Relaxed crystal structures

Nb2NiP (P21/m), relaxed in r2SCAN:
{"group": "P2_1/m", "cell": {"a": 5.009, "b": 3.507, "c": 7.008, "beta": 110.08}, "sites": [["Nb", "2e", 0.1914, 0.25, 0.4255], ["Nb", "2e", 0.1985, 0.25, 0.9241], ["Ni", "2e", 0.6401, 0.25, 0.7829], ["P", "2e", 0.6396, 0.25, 0.2841]]}

Tc3NiP4 (Pm), relaxed in r2SCAN:
{"group": "Pm", "cell": {"a": 5.55, "b": 3.114, "c": 6.125, "beta": 89.76}, "sites": [["Tc", "1a", 0, 0, 0], ["Tc", "1a", 0.4991, 0, 0.8831], ["Tc", "1b", 0.0057, 0.5, 0.3957], ["Ni", "1b", 0.5024, 0.5, 0.4702], ["P", "1a", 0.3148, 0, 0.2588], ["P", "1a", 0.8115, 0, 0.6304], ["P", "1b", 0.1994, 0.5, 0.7493], ["P", "1b", 0.6988, 0.5, 0.1225]]}

Tc3NiP4 (Pm), relaxed in LDA:
{"group": "Pm", "cell": {"a": 5.495, "b": 3.063, "c": 6.068, "beta": 89.77}, "sites": [["Tc", "1a", 0, 0, 0], ["Tc", "1a", 0.4988, 0, 0.884], ["Tc", "1b", 0.0092, 0.5, 0.3942], ["Ni", "1b", 0.5079, 0.5, 0.4759], ["P", "1a", 0.3185, 0, 0.2598], ["P", "1a", 0.8117, 0, 0.6305], ["P", "1b", 0.1996, 0.5, 0.748], ["P", "1b", 0.6978, 0.5, 0.1257]]}

Ni7ZnP2 (I4/mmm), relaxed in r2SCAN:
{"group": "I4/mmm", "cell": {"a": 3.606, "c": 17.512}, "sites": [["Ni", "2a", 0, 0, 0], ["Ni", "4d", 0, 0.5, 0.25], ["Ni", "8g", 0, 0.5, 0.101], ["Zn", "2b", 0, 0, 0.5], ["P", "4e", 0, 0, 0.1714]]}

YNi3P2 (C2/m), relaxed in r2SCAN:
{"group": "C2/m", "cell": {"a": 14.915, "b": 3.698, "c": 9.083, "beta": 106.81}, "sites": [["Y", "2a", 0, 0, 0], ["Y", "4i", 0.1537, 0, 0.7005], ["Ni", "2d", 0, 0.5, 0.5], ["Ni", "4i", 0.0473, 0, 0.34], ["Ni", "4i", 0.2193, 0, 0.3932], ["Ni", "4i", 0.3251, 0, 0.032], ["Ni", "4i", 0.3703, 0, 0.7913], ["P", "4i", 0.2008, 0, 0.1309], ["P", "4i", 0.3606, 0, 0.547], ["P", "4i", 0.4687, 0, 0.2201]]}

YNi3P2 (Pmmn), relaxed in r2SCAN:
{"group": "Pmmn", "origin": 2, "cell": {"a": 10.426, "b": 3.762, "c": 12.233}, "sites": [["Y", "2a", 0.25, 0.25, 0.9794], ["Y", "4f", 0.4339, 0.25, 0.7061], ["Ni", "2b", 0.25, 0.75, 0.8], ["Ni", "2a", 0.25, 0.25, 0.5156], ["Ni", "2b", 0.25, 0.75, 0.3427], ["Ni", "4f", 0.5525, 0.25, 0.9273], ["Ni", "4f", 0.3703, 0.25, 0.2122], ["Ni", "4f", 0.5831, 0.25, 0.4958], ["P", "2b", 0.25, 0.75, 0.623], ["P", "2b", 0.25, 0.75, 0.1578], ["P", "4f", 0.5629, 0.25, 0.1136], ["P", "4f", 0.4022, 0.25, 0.3938]]}

Ni5SiP (P4/mmm), relaxed in r2SCAN:
{"group": "P4/mmm", "cell": {"a": 3.562, "c": 6.021}, "sites": [["Ni", "1a", 0, 0, 0], ["Ni", "4i", 0, 0.5, 0.2799], ["Si", "1c", 0.5, 0.5, 0], ["P", "1b", 0, 0, 0.5]]}

Ni5SiP (P63cm), relaxed in r2SCAN:
{"group": "P6_3cm", "cell": {"a": 6.533, "c": 12.184}, "sites": [["Ni", "2a", 0, 0, 0.969], ["Ni", "4b", "1/3", "2/3", 0.1141], ["Ni", "6c", 0.2393, 0, 0.1464], ["Ni", "6c", 0.6177, 0, 0.2424], ["Ni", "6c", 0.3098, 0, 0.3509], ["Ni", "6c", 0.6255, 0, 0.4583], ["P", "2a", 0, 0, 0.2789], ["P", "4b", "1/3", "2/3", 0.3133], ["Si", "6c", 0.6726, 0, 0.0444]]}

DyNi5P2 (Immm), relaxed in r2SCAN:
{"group": "Immm", "cell": {"a": 3.644, "b": 6.395, "c": 8.717}, "sites": [["Dy", "2a", 0, 0, 0], ["Ni", "2d", 0.5, 0, 0.5], ["Ni", "8l", 0, 0.1894, 0.3472], ["P", "4j", 0.5, 0, 0.2534]]}
